Relaxed crystal structures

HgIn2S4 (Fd-3m), relaxed in PBE:
{"group": "Fd-3m", "origin": 2, "cell": {"a": 11.05}, "sites": [["Hg", "8a", 0.125, 0.125, 0.125], ["In", "16d", 0.5, 0.5, 0.5], ["S", "32e", 0.2603, 0.2603, 0.2603]]}

CsInSn2S6 (C2/m), relaxed in PBE:
{"group": "C2/m", "cell": {"a": 6.506, "b": 11.273, "c": 9.031, "beta": 104.85}, "sites": [["In", "2a", 0, 0, 0], ["Cs", "2d", 0, 0.5, 0.5], ["Sn", "4g", 0, 0.3343, 0], ["S", "4i", 0.7189, 0, 0.1689], ["S", "8j", 0.2305, 0.1706, 0.1672]]}

BaIn2SnS6 (C2/m), relaxed in PBE:
{"group": "C2/m", "cell": {"a": 6.574, "b": 11.421, "c": 7.848, "beta": 105.64}, "sites": [["Sn", "2a", 0, 0, 0], ["Ba", "2d", 0, 0.5, 0.5], ["In", "4g", 0, 0.3365, 0], ["S", "4i", 0.7366, 0, 0.1975], ["S", "8j", 0.2247, 0.1624, 0.1919]]}
